Relaxed structures from a DFT study of Re on S's site in free-standing monolayer 2H-MoS2

They can include metastable forms and reference structures, such as a clean host or a free molecule. Learned potentials proposed many of the starting structures, and made any amorphous part.

A slab (Mo36ReS71, charge -1), relaxed in HSE06:
108
Lattice="18.902 0 0 -9.451 16.3696 0 0 0 19" pbc="T T F"
S 3.31 1.732 7.82
S 15.592 1.732 7.82
S 6.373 1.786 7.935
S 12.529 1.786 7.935
S 9.451 1.794 7.954
S 0 1.892 7.973
S -1.573 4.623 7.997
S 1.573 4.622 7.998
S 4.741 4.575 7.977
S 7.887 4.565 7.973
S 11.016 4.565 7.973
S 14.161 4.575 7.977
S -3.158 7.28 8.047
S 3.159 7.28 8.047
S 6.307 7.31 8.017
S 9.451 7.313 8.011
S 12.596 7.31 8.017
S -4.733 10.012 8.044
S 4.734 10.011 8.044
S 7.882 10.039 8.038
S 11.02 10.039 8.038
S -6.316 12.748 8.03
S -3.146 12.696 8.021
S 0 12.683 8.021
S 3.146 12.696 8.02
S 6.317 12.748 8.03
S 9.451 12.773 8.043
S -4.694 15.411 7.972
S -1.559 15.41 7.975
S 1.559 15.41 7.975
S 4.694 15.411 7.972
S -7.9 15.498 8.001
S 7.901 15.498 8.001
S 0 7.259 8.08
S -1.575 9.973 8.056
S 1.575 9.973 8.056
Mo 1.832 2.719 9.395
Mo 17.07 2.719 9.395
Mo 3.198 0.005 9.494
Mo 15.705 0.005 9.494
Mo 0 0.108 9.54
Mo 4.811 2.7 9.466
Mo 7.901 2.718 9.502
Mo 11.002 2.718 9.502
Mo 14.092 2.7 9.465
Mo 6.319 5.464 9.531
Mo 9.451 5.468 9.53
Mo 12.583 5.464 9.531
Mo -3.118 16.349 9.508
Mo 0 16.347 9.518
Mo 3.118 16.349 9.508
Mo 3.17 5.439 9.56
Mo 15.732 5.439 9.56
Mo 0 5.459 9.643
Mo -1.58 8.167 9.614
Mo 1.581 8.167 9.614
Mo 4.738 8.19 9.586
Mo 7.881 8.206 9.57
Mo 11.021 8.206 9.57
Mo 14.164 8.19 9.586
Mo -6.308 10.936 9.588
Mo -3.151 10.902 9.591
Mo 0 10.89 9.596
Mo 3.151 10.902 9.591
Mo 6.308 10.936 9.588
Mo 9.451 10.95 9.59
Mo -4.713 13.632 9.558
Mo -1.569 13.618 9.556
Mo 1.569 13.618 9.556
Mo 4.714 13.632 9.558
Mo -7.877 13.695 9.574
Mo 7.877 13.695 9.574
Re 0 2.614 10.865
S 3.261 1.801 11.025
S 6.343 1.803 11.047
S 12.56 1.803 11.047
S 15.642 1.801 11.025
S 9.451 1.806 11.058
S 4.772 4.501 11.057
S 7.888 4.534 11.066
S 11.014 4.534 11.066
S 14.131 4.501 11.057
S -3.178 7.244 11.134
S 3.178 7.244 11.134
S 6.319 7.264 11.11
S 9.451 7.273 11.104
S 12.583 7.264 11.11
S -4.738 10.01 11.136
S -1.582 9.995 11.15
S 1.582 9.995 11.15
S 4.738 10.01 11.136
S 7.881 10.023 11.131
S 11.021 10.023 11.131
S -3.145 12.734 11.118
S 0 12.726 11.119
S 3.146 12.734 11.118
S -6.304 12.775 11.122
S 6.304 12.775 11.122
S 9.451 12.793 11.127
S -4.703 15.469 11.067
S -1.566 15.454 11.078
S 1.566 15.454 11.078
S 4.703 15.47 11.066
S -7.879 15.589 11.084
S 7.879 15.589 11.084
S -1.586 4.486 11.18
S 1.586 4.486 11.18
S 0 7.279 11.174

A slab (Mo36ReS71, charge -2, net moment 1 μB), relaxed in r2SCAN+rVV10:
108
Lattice="19.0338 0 0 -9.5169 16.4837 0 0 0 19" pbc="T T F"
S 3.348 1.734 7.798
S 15.687 1.734 7.798
S 6.423 1.798 7.933
S 12.611 1.798 7.933
S 0 1.89 7.943
S 9.517 1.809 7.958
S 4.766 4.608 7.977
S 7.94 4.596 7.976
S 11.094 4.597 7.976
S 14.268 4.609 7.977
S -1.579 4.66 7.983
S 1.58 4.658 7.984
S -3.176 7.342 8.044
S 3.177 7.342 8.044
S 6.349 7.36 8.021
S 9.517 7.363 8.016
S 12.686 7.36 8.021
S -4.763 10.085 8.048
S 4.765 10.085 8.048
S 7.936 10.108 8.043
S 11.098 10.108 8.043
S -6.355 12.836 8.031
S -3.164 12.79 8.024
S 0.001 12.782 8.025
S 3.166 12.79 8.024
S 6.357 12.836 8.031
S 9.517 12.86 8.043
S -4.72 15.518 7.971
S -1.567 15.521 7.977
S 1.568 15.521 7.977
S 4.722 15.518 7.971
S -7.947 15.6 7.994
S 7.949 15.6 7.994
S 0 7.338 8.074
S -1.585 10.057 8.058
S 1.587 10.057 8.058
Mo 1.855 2.735 9.373
Mo 17.18 2.736 9.372
Mo 3.222 0.006 9.494
Mo 15.813 0.006 9.494
Mo 0.001 0.1 9.541
Mo 4.845 2.71 9.466
Mo 7.955 2.738 9.513
Mo 11.08 2.738 9.513
Mo 14.19 2.71 9.466
Mo 6.359 5.5 9.539
Mo 9.517 5.505 9.541
Mo 12.676 5.501 9.539
Mo -3.136 16.465 9.517
Mo 0.001 16.464 9.53
Mo 3.138 16.465 9.517
Mo 0 5.524 9.642
Mo 3.173 5.489 9.559
Mo 15.862 5.489 9.56
Mo -1.592 8.24 9.622
Mo 1.593 8.24 9.621
Mo 4.767 8.248 9.595
Mo 14.268 8.249 9.595
Mo 7.936 8.263 9.582
Mo 11.099 8.263 9.582
Mo -6.35 11.014 9.599
Mo -3.171 10.986 9.602
Mo 0.001 10.979 9.608
Mo 3.172 10.986 9.602
Mo 6.351 11.014 9.599
Mo 9.517 11.027 9.6
Mo -4.744 13.729 9.567
Mo -1.578 13.719 9.569
Mo 1.58 13.719 9.569
Mo 4.745 13.729 9.567
Mo -7.928 13.79 9.579
Mo 7.929 13.79 9.579
Re 0.001 2.642 10.797
S 3.27 1.817 11.027
S 15.766 1.817 11.027
S 6.383 1.817 11.064
S 9.518 1.822 11.078
S 12.652 1.817 11.064
S 4.787 4.533 11.062
S 14.247 4.533 11.062
S 7.938 4.567 11.084
S 11.096 4.567 11.084
S 6.359 7.312 11.126
S 9.517 7.323 11.123
S 12.676 7.312 11.126
S 7.936 10.094 11.15
S 11.099 10.094 11.15
S -3.167 12.829 11.138
S 0.001 12.824 11.141
S 3.168 12.829 11.138
S -6.347 12.866 11.139
S 6.348 12.866 11.139
S 9.518 12.889 11.141
S -4.737 15.582 11.08
S -1.576 15.567 11.099
S 1.578 15.567 11.099
S 4.738 15.582 11.08
S -7.936 15.702 11.093
S 7.938 15.702 11.094
S -1.573 4.514 11.201
S 1.573 4.512 11.202
S -3.191 7.297 11.15
S 3.192 7.296 11.15
S 0.001 7.35 11.186
S -4.768 10.081 11.154
S -1.593 10.074 11.169
S 1.594 10.074 11.169
S 4.769 10.081 11.154

A slab (Mo36ReS71, charge -2, net moment 1 μB), relaxed in r2SCAN+rVV10:
108
Lattice="19.0338 0 0 -9.5169 16.4837 0 0 0 19" pbc="T T F"
S 1.592 4.78 7.797
S 7.762 15.467 7.798
S 0.053 1.804 7.941
S 3.185 7.412 7.932
S 6.279 12.772 7.933
S 3.241 1.787 7.984
S 6.362 1.829 8.044
S 9.532 1.832 8.048
S 12.71 1.836 8.031
S 15.9 1.832 7.993
S -1.564 4.55 7.993
S 4.791 4.572 7.977
S 7.965 4.567 8.02
S 11.138 4.567 8.043
S 14.312 4.561 8.043
S -3.163 7.311 8.031
S 6.367 7.327 7.976
S 9.551 7.31 8.016
S 12.719 7.306 8.043
S -0.022 7.386 7.971
S -4.749 10.065 8.049
S -1.606 10.097 8.024
S 1.558 10.115 7.977
S 4.741 10.087 7.958
S 7.944 10.058 7.976
S 11.133 10.055 8.021
S -6.331 12.811 8.045
S -0.031 12.842 8.025
S 3.125 12.83 7.977
S 9.542 12.8 7.978
S -7.855 15.535 7.984
S 1.559 15.578 8.024
S 4.699 15.562 7.971
S -3.183 12.831 8.058
S -4.746 15.564 8.074
S -1.598 15.577 8.058
Mo 1.712 2.987 9.372
Mo 9.376 16.26 9.373
Mo -1.497 2.699 9.54
Mo 0.032 5.536 9.493
Mo 6.359 5.505 9.538
Mo 3.186 5.589 9.465
Mo 7.942 8.238 9.542
Mo 1.591 8.283 9.516
Mo 4.765 8.269 9.513
Mo 3.158 11.001 9.53
Mo 6.327 10.975 9.513
Mo 9.518 10.976 9.539
Mo 4.728 13.717 9.517
Mo 7.859 13.682 9.466
Mo 6.328 16.44 9.494
Mo 6.349 0.008 9.622
Mo 9.517 0.002 9.602
Mo 11.13 2.741 9.599
Mo 14.323 2.72 9.578
Mo 4.756 2.752 9.559
Mo 7.943 2.752 9.595
Mo -3.122 5.472 9.578
Mo 9.54 5.49 9.582
Mo 12.724 5.477 9.6
Mo -4.737 8.226 9.599
Mo 11.121 8.229 9.583
Mo -1.583 8.259 9.567
Mo -6.34 10.981 9.596
Mo -3.171 10.993 9.603
Mo -0.009 11.006 9.569
Mo -7.934 13.741 9.56
Mo -4.76 13.734 9.622
Mo -1.592 13.743 9.608
Mo 1.57 13.741 9.569
Mo -6.316 16.47 9.642
Mo 3.162 16.477 9.567
Re 0.706 1.428 10.796
S 1.625 4.672 11.026
S 7.873 15.494 11.027
S 12.733 1.813 11.139
S 15.984 1.772 11.093
S -1.47 4.508 11.092
S 14.337 4.547 11.141
S 4.735 4.628 11.062
S 7.928 4.599 11.126
S 11.126 4.574 11.15
S -3.131 7.302 11.139
S 0.026 7.339 11.079
S 6.34 7.34 11.084
S 9.517 7.329 11.123
S 12.707 7.313 11.15
S 3.181 7.368 11.063
S -1.573 10.075 11.138
S 1.592 10.083 11.099
S 4.753 10.08 11.078
S 7.919 10.075 11.084
S 11.087 10.07 11.127
S 0.005 12.821 11.141
S 3.169 12.815 11.099
S 6.316 12.797 11.064
S 9.466 12.821 11.063
S 4.763 15.545 11.08
S 1.594 15.561 11.138
S 9.531 1.838 11.154
S 3.111 1.855 11.202
S 6.331 1.865 11.15
S -4.754 10.062 11.154
S -6.377 12.821 11.151
S -3.172 12.816 11.169
S -7.979 15.614 11.203
S -4.735 15.558 11.187
S -1.579 15.575 11.169

A slab (Mo36ReS71, charge -2, net moment 3 μB), relaxed in r2SCAN+rVV10:
108
Lattice="19.0338 0 0 -9.5169 16.4837 0 0 0 19" pbc="T T F"
S 3.324 1.747 7.84
S 15.719 1.752 7.843
S 6.414 1.801 7.958
S 9.519 1.812 7.978
S 12.625 1.804 7.957
S 0.002 1.919 7.987
S -1.609 4.646 7.962
S 1.598 4.638 7.973
S 4.774 4.599 7.989
S 7.938 4.594 7.994
S 11.093 4.594 7.993
S 14.259 4.603 7.988
S -3.186 7.342 8.039
S -0.001 7.338 8.041
S 3.182 7.335 8.043
S 6.35 7.354 8.032
S 9.516 7.359 8.029
S 12.68 7.357 8.03
S -6.36 12.839 8.041
S -3.167 12.792 8.032
S 0.003 12.786 8.031
S 3.17 12.793 8.032
S 6.362 12.837 8.041
S -4.721 15.523 7.987
S -1.569 15.527 7.994
S 1.573 15.527 7.994
S 4.726 15.525 7.986
S -7.947 15.608 8.008
S 7.948 15.607 8.005
S -4.769 10.086 8.052
S -1.589 10.059 8.053
S 1.59 10.056 8.054
S 4.77 10.083 8.053
S 7.938 10.106 8.052
S 11.097 10.105 8.051
S 9.519 12.861 8.053
Mo 1.835 2.734 9.415
Mo 17.212 2.751 9.408
Mo 3.223 0.005 9.516
Mo 15.816 0.006 9.514
Mo -0.003 0.11 9.544
Mo 4.83 2.713 9.493
Mo 7.953 2.739 9.532
Mo 11.084 2.74 9.532
Mo 14.211 2.713 9.491
Mo -3.141 16.465 9.535
Mo 0.002 16.465 9.545
Mo 3.146 16.467 9.534
Mo -0.015 5.511 9.579
Mo 3.184 5.485 9.565
Mo 6.356 5.497 9.554
Mo 9.516 5.504 9.557
Mo 12.676 5.501 9.552
Mo 15.852 5.495 9.56
Mo -1.589 8.23 9.605
Mo 1.586 8.228 9.607
Mo 4.766 8.246 9.6
Mo 7.933 8.261 9.592
Mo 11.098 8.261 9.592
Mo 14.264 8.25 9.598
Mo -6.352 11.014 9.605
Mo -3.173 10.982 9.602
Mo 0.002 10.973 9.603
Mo 3.173 10.981 9.603
Mo 6.353 11.013 9.605
Mo 9.518 11.027 9.608
Mo -4.746 13.731 9.577
Mo -1.58 13.719 9.576
Mo 1.583 13.719 9.576
Mo 4.75 13.732 9.576
Mo -7.933 13.798 9.588
Mo 7.935 13.796 9.588
Re 0.012 2.53 11.005
S 3.267 1.808 11.061
S 6.381 1.817 11.082
S 9.52 1.822 11.093
S 12.659 1.82 11.08
S 15.778 1.814 11.054
S -1.576 4.484 11.122
S 1.565 4.485 11.127
S 4.784 4.538 11.081
S 14.252 4.543 11.076
S 7.937 4.568 11.1
S 11.097 4.569 11.098
S -3.186 7.302 11.143
S 3.183 7.297 11.144
S 6.354 7.313 11.135
S 9.517 7.325 11.133
S 12.677 7.315 11.134
S -3.166 12.822 11.141
S 0.003 12.815 11.141
S 3.17 12.823 11.141
S -6.351 12.866 11.145
S 6.352 12.864 11.145
S 9.519 12.887 11.148
S -4.735 15.576 11.098
S -1.576 15.563 11.11
S 1.581 15.563 11.109
S 4.741 15.579 11.096
S -7.941 15.701 11.102
S 7.939 15.699 11.103
S -0.002 7.313 11.16
S -4.767 10.082 11.156
S -1.59 10.062 11.159
S 1.591 10.06 11.159
S 4.769 10.08 11.156
S 7.936 10.094 11.156
S 11.099 10.093 11.156

A slab (Mo36ReS71, charge -2, net moment 5 μB), relaxed in r2SCAN+rVV10:
108
Lattice="19.0338 0 0 -9.5169 16.4837 0 0 0 19" pbc="T T F"
S 0 1.831 7.812
S 3.215 1.811 7.841
S 15.819 1.811 7.841
S -1.59 4.625 7.841
S 1.591 4.624 7.842
S -7.892 15.541 7.842
S 7.893 15.54 7.842
S 6.358 1.831 7.919
S 9.517 1.832 7.937
S 12.677 1.831 7.919
S 4.765 4.581 7.916
S 7.935 4.58 7.938
S 11.1 4.58 7.938
S 14.27 4.582 7.916
S -3.178 7.337 7.92
S 3.179 7.336 7.92
S 6.348 7.328 7.938
S 9.518 7.326 7.944
S 12.687 7.328 7.939
S 0.001 7.358 7.902
S -4.76 10.072 7.938
S -1.587 10.081 7.931
S 1.588 10.081 7.931
S 4.76 10.072 7.938
S 7.931 10.07 7.939
S 11.104 10.069 7.939
S -6.338 12.809 7.92
S -3.165 12.814 7.931
S 0 12.82 7.934
S 3.166 12.814 7.931
S 6.339 12.809 7.92
S 9.517 12.814 7.917
S -4.73 15.551 7.902
S -1.578 15.564 7.931
S 1.578 15.564 7.931
S 4.73 15.551 7.901
Mo 1.608 2.758 9.341
Mo 17.426 2.759 9.341
Mo 9.516 16.459 9.342
Mo 0.001 5.498 9.42
Mo -6.34 16.481 9.421
Mo 6.341 16.481 9.42
Mo 6.346 -0.001 9.471
Mo 9.517 -0.001 9.487
Mo 12.688 -0.001 9.471
Mo 4.751 2.734 9.45
Mo 7.928 2.746 9.487
Mo 11.107 2.746 9.487
Mo 14.284 2.734 9.45
Mo -3.157 5.493 9.451
Mo 3.158 5.493 9.45
Mo 6.34 5.491 9.481
Mo 9.518 5.494 9.494
Mo 12.695 5.491 9.482
Mo -4.756 8.239 9.487
Mo -1.585 8.242 9.471
Mo 1.587 8.242 9.471
Mo 4.757 8.238 9.487
Mo 7.932 8.241 9.495
Mo 11.103 8.241 9.495
Mo -6.345 10.992 9.488
Mo -3.171 10.989 9.488
Mo 0 10.989 9.486
Mo 3.172 10.988 9.488
Mo 6.346 10.992 9.487
Mo 9.518 10.995 9.482
Mo -7.924 13.749 9.451
Mo -4.757 13.735 9.471
Mo -1.585 13.735 9.486
Mo 1.585 13.735 9.486
Mo 4.758 13.735 9.471
Mo 7.924 13.749 9.451
S 3.094 1.822 10.969
S 6.324 1.829 11.024
S 9.518 1.831 11.039
S 12.711 1.829 11.024
S 15.941 1.821 10.969
S -1.538 4.514 10.97
S 1.539 4.513 10.97
S 4.733 4.563 11.008
S 7.923 4.576 11.04
S 11.112 4.576 11.04
S 14.302 4.563 11.008
S -3.16 7.308 11.025
S 0.001 7.307 11.005
S 3.161 7.307 11.025
S 6.339 7.319 11.041
S 9.518 7.325 11.048
S 12.696 7.319 11.041
S -4.758 10.073 11.04
S -1.585 10.066 11.035
S 1.586 10.066 11.035
S 4.759 10.072 11.04
S 7.934 10.081 11.041
S 11.101 10.081 11.041
S -6.353 12.84 11.025
S -3.177 12.824 11.035
S 0 12.82 11.039
S 3.178 12.824 11.035
S 6.354 12.839 11.025
S 9.517 12.85 11.009
S -7.962 15.641 10.97
S -4.774 15.577 11.006
S -1.592 15.57 11.035
S 1.593 15.57 11.035
S 4.774 15.576 11.005
S 7.962 15.64 10.97
Re -0.001 1.832 11.188

A slab (Mo36ReS71, charge -2, net moment 1 μB), relaxed in HSE06:
108
Lattice="18.902 0 0 -9.451 16.3696 0 0 0 19" pbc="T T F"
S 3.323 1.721 7.842
S 15.583 1.724 7.844
S 6.381 1.781 7.961
S 9.452 1.795 7.982
S 12.524 1.782 7.961
S 0.001 1.901 8.023
S -1.586 4.614 7.992
S 1.584 4.611 7.994
S 4.735 4.567 8.004
S 7.885 4.56 7.998
S 11.017 4.56 7.998
S 14.166 4.568 8.004
S -3.158 7.296 8.05
S 3.158 7.296 8.049
S 6.306 7.303 8.035
S 9.451 7.306 8.031
S 12.595 7.304 8.035
S -6.313 12.747 8.047
S -3.143 12.704 8.037
S 0.001 12.698 8.037
S 3.145 12.704 8.038
S 6.314 12.747 8.047
S -4.683 15.41 7.996
S -1.555 15.414 7.998
S 1.558 15.415 7.998
S 4.687 15.412 7.996
S -7.886 15.497 8.022
S 7.888 15.496 8.021
S 0 7.299 8.064
S -4.734 10.015 8.059
S -1.577 9.994 8.062
S 1.578 9.994 8.062
S 4.734 10.015 8.059
S 7.882 10.034 8.055
S 11.02 10.034 8.055
S 9.451 12.771 8.06
Mo 1.857 2.707 9.412
Mo 17.05 2.714 9.411
Mo 3.212 0.002 9.52
Mo 15.694 0.003 9.52
Mo 4.812 2.677 9.49
Mo 7.902 2.717 9.53
Mo 11.002 2.717 9.53
Mo 14.092 2.68 9.491
Mo 6.315 5.46 9.55
Mo -3.109 16.347 9.534
Mo 0.001 16.347 9.544
Mo 3.113 16.347 9.534
Mo 0 0.089 9.557
Mo -3.154 5.466 9.566
Mo -0.003 5.491 9.598
Mo 3.152 5.467 9.565
Mo 9.451 5.465 9.553
Mo 12.586 5.461 9.55
Mo -1.58 8.187 9.612
Mo 1.58 8.187 9.612
Mo 4.734 8.19 9.597
Mo 7.881 8.202 9.588
Mo 11.021 8.203 9.588
Mo 14.167 8.191 9.598
Mo -6.308 10.935 9.603
Mo -3.149 10.91 9.603
Mo 0.001 10.904 9.605
Mo 3.15 10.91 9.603
Mo 6.309 10.935 9.602
Mo 9.451 10.947 9.604
Mo -4.71 13.63 9.576
Mo -1.567 13.623 9.576
Mo 1.569 13.623 9.576
Mo 4.712 13.631 9.576
Mo -7.873 13.691 9.589
Mo 7.874 13.691 9.589
Re 0.003 2.551 10.933
S 3.265 1.789 11.059
S 6.347 1.799 11.075
S 9.452 1.806 11.085
S 12.558 1.8 11.074
S 15.642 1.792 11.057
S -1.564 4.466 11.126
S 1.559 4.462 11.127
S 4.75 4.505 11.061
S 7.883 4.535 11.088
S 11.019 4.535 11.089
S 14.151 4.506 11.063
S -3.166 7.259 11.142
S 3.165 7.259 11.142
S 6.313 7.261 11.123
S 9.451 7.272 11.122
S 12.588 7.262 11.123
S -4.735 10.011 11.146
S 4.735 10.011 11.146
S 7.881 10.021 11.145
S 11.021 10.021 11.145
S -3.143 12.734 11.135
S 0.001 12.73 11.136
S 3.145 12.734 11.135
S -6.303 12.77 11.137
S 6.304 12.77 11.138
S 9.452 12.793 11.139
S -4.694 15.463 11.09
S -1.562 15.452 11.104
S 1.565 15.452 11.104
S 4.697 15.464 11.09
S -7.875 15.578 11.1
S 7.877 15.579 11.101
S 0 7.288 11.158
S -1.58 10.002 11.156
S 1.581 10.002 11.156

A slab (Mo36ReS71, charge +2, net moment 1 μB), relaxed in HSE06:
108
Lattice="18.902 0 0 -9.451 16.3696 0 0 0 19" pbc="T T F"
S 0.006 1.826 7.792
S 3.153 1.836 7.917
S 12.582 1.832 7.949
S 15.69 1.801 7.863
S 1.592 4.539 7.922
S -1.568 4.61 7.864
S 14.162 4.554 7.94
S 0.009 7.296 7.939
S -6.293 12.72 7.947
S 9.444 12.721 7.946
S -7.81 15.431 7.857
S 4.691 15.44 7.933
S 7.828 15.421 7.87
S -4.694 15.452 7.928
S 6.302 1.829 7.959
S 9.441 1.826 7.968
S 4.727 4.55 7.964
S 7.873 4.556 7.975
S 11.019 4.553 7.967
S -3.153 7.281 7.952
S 3.16 7.271 7.967
S 6.306 7.273 7.979
S 9.445 7.276 7.978
S 12.596 7.282 7.967
S -4.728 9.998 7.962
S -1.571 10.009 7.957
S 1.588 10.003 7.963
S 4.73 9.995 7.978
S 7.876 10.001 7.975
S 11.026 9.999 7.969
S -3.138 12.724 7.954
S 0.003 12.729 7.961
S 3.152 12.726 7.961
S 6.311 12.715 7.962
S -1.566 15.466 7.956
S 1.569 15.459 7.956
Mo 0.006 0.004 9.32
Mo 17.319 2.727 9.327
Mo 3.165 0.012 9.448
Mo 15.743 0.001 9.438
Mo 1.513 2.688 9.439
Mo 6.301 0.001 9.499
Mo 9.455 0.001 9.511
Mo 12.597 0.008 9.496
Mo 4.711 2.727 9.501
Mo 7.868 2.736 9.519
Mo 11.021 2.732 9.514
Mo 14.182 2.732 9.478
Mo -3.143 5.442 9.477
Mo 3.142 5.442 9.505
Mo 0.017 5.451 9.458
Mo 6.294 5.453 9.527
Mo 9.453 5.457 9.526
Mo 12.603 5.46 9.51
Mo -4.72 8.181 9.513
Mo -1.571 8.184 9.499
Mo 1.577 8.178 9.507
Mo 4.729 8.176 9.527
Mo 7.876 8.189 9.531
Mo 11.023 8.184 9.523
Mo -6.299 10.918 9.511
Mo -3.151 10.908 9.509
Mo 0.009 10.909 9.51
Mo 3.154 10.916 9.519
Mo 6.305 10.912 9.525
Mo 9.455 10.918 9.516
Mo -4.718 13.642 9.492
Mo -1.572 13.647 9.507
Mo 1.578 13.641 9.51
Mo 4.733 13.639 9.502
Mo -7.877 13.65 9.472
Mo 7.886 13.66 9.49
S 3.076 1.807 11.015
S 12.617 1.827 11.045
S 15.83 1.808 10.994
S -1.516 4.483 10.982
S 1.531 4.479 11.02
S 14.192 4.541 11.038
S -3.135 7.251 11.045
S 0 7.253 11.037
S -6.307 12.755 11.041
S 9.461 12.756 11.043
S -7.886 15.535 10.966
S -4.736 15.468 11.029
S 4.736 15.473 11.024
S 7.903 15.573 11.01
S 6.283 1.815 11.057
S 9.446 1.819 11.064
S 4.707 4.533 11.064
S 7.872 4.548 11.076
S 11.035 4.547 11.068
S 3.139 7.258 11.064
S 6.301 7.27 11.08
S 9.452 7.275 11.078
S 12.608 7.275 11.066
S -4.725 10.002 11.061
S -1.572 9.999 11.056
S 1.579 9.996 11.063
S 4.724 10.001 11.073
S 7.883 10.013 11.076
S 11.032 10.01 11.067
S -3.15 12.734 11.052
S 0 12.731 11.058
S 3.158 12.741 11.061
S 6.319 12.751 11.055
S -1.577 15.466 11.056
S 1.584 15.464 11.057
Re -0.355 1.583 11.208

A slab (Mo36ReS71, charge +1, net moment 2 μB), relaxed in HSE06:
108
Lattice="18.902 0 0 -9.451 16.3696 0 0 0 19" pbc="T T F"
S -0.02 1.808 7.784
S 3.216 1.78 7.852
S 15.732 1.813 7.914
S -1.599 4.573 7.889
S 1.573 4.622 7.853
S -0.008 7.319 7.929
S -7.861 15.424 7.887
S -4.69 15.431 7.928
S 7.857 15.446 7.913
S 6.313 1.827 7.964
S 9.453 1.824 7.985
S 12.598 1.824 7.977
S 4.728 4.55 7.959
S 7.873 4.549 7.987
S 11.016 4.547 7.987
S 14.158 4.547 7.96
S -3.168 7.28 7.953
S 3.162 7.281 7.966
S 6.3 7.274 7.988
S 9.442 7.271 7.991
S 12.587 7.272 7.978
S -4.734 9.998 7.969
S -1.579 10.015 7.959
S 1.583 10.014 7.968
S 4.731 10.003 7.987
S 7.87 9.997 7.989
S 11.016 9.994 7.979
S -6.305 12.713 7.954
S -3.142 12.722 7.959
S 0.006 12.735 7.971
S 3.154 12.731 7.979
S 6.305 12.727 7.979
S 9.441 12.718 7.962
S -1.562 15.461 7.967
S 1.576 15.463 7.978
S 4.712 15.453 7.961
Mo 1.563 2.72 9.285
Mo 0.018 0.038 9.394
Mo -1.532 2.723 9.399
Mo -0.022 5.467 9.434
Mo -6.3 16.346 9.432
Mo 9.452 0.001 9.527
Mo 12.607 0.004 9.521
Mo 15.761 0.008 9.477
Mo 4.703 2.719 9.485
Mo 7.869 2.728 9.531
Mo 11.029 2.729 9.534
Mo 14.195 2.731 9.505
Mo 3.129 5.44 9.487
Mo 15.749 5.448 9.487
Mo 6.289 5.45 9.53
Mo 9.445 5.454 9.54
Mo 12.598 5.454 9.526
Mo -1.583 8.188 9.496
Mo 1.572 8.184 9.502
Mo 4.721 8.179 9.533
Mo 7.871 8.181 9.541
Mo 11.02 8.182 9.534
Mo 14.171 8.181 9.517
Mo -3.154 10.91 9.512
Mo -0.001 10.913 9.515
Mo 3.152 10.913 9.528
Mo 6.303 10.916 9.537
Mo 9.447 10.913 9.528
Mo 12.595 10.91 9.518
Mo -4.726 13.632 9.495
Mo -1.576 13.64 9.514
Mo 1.578 13.643 9.525
Mo 4.731 13.645 9.522
Mo 11.019 13.643 9.488
Mo 7.887 13.659 9.507
Mo -3.152 16.367 9.5
S 3.031 1.776 10.973
S 15.843 1.819 11.015
S -1.539 4.502 10.997
S 1.475 4.461 10.974
S 4.689 4.526 11.049
S -3.145 7.26 11.048
S -0.012 7.258 11.023
S -6.31 12.744 11.049
S -7.893 15.516 10.996
S -4.745 15.459 11.021
S 7.92 15.547 11.016
S 6.267 1.813 11.053
S 9.448 1.817 11.079
S 12.627 1.823 11.068
S 7.862 4.542 11.083
S 11.029 4.546 11.083
S 14.192 4.543 11.056
S 3.127 7.248 11.055
S 6.289 7.266 11.084
S 9.448 7.274 11.088
S 12.604 7.273 11.075
S -4.727 10.002 11.064
S -1.579 9.997 11.056
S 1.569 9.995 11.063
S 4.722 10.003 11.081
S 7.876 10.007 11.085
S 11.026 10.007 11.076
S -3.157 12.731 11.056
S -0.003 12.73 11.065
S 3.155 12.736 11.073
S 9.456 12.749 11.058
S 6.317 12.754 11.07
S -1.586 15.46 11.062
S 1.58 15.463 11.073
S 4.748 15.475 11.054
Re 0.25 1.937 11.216
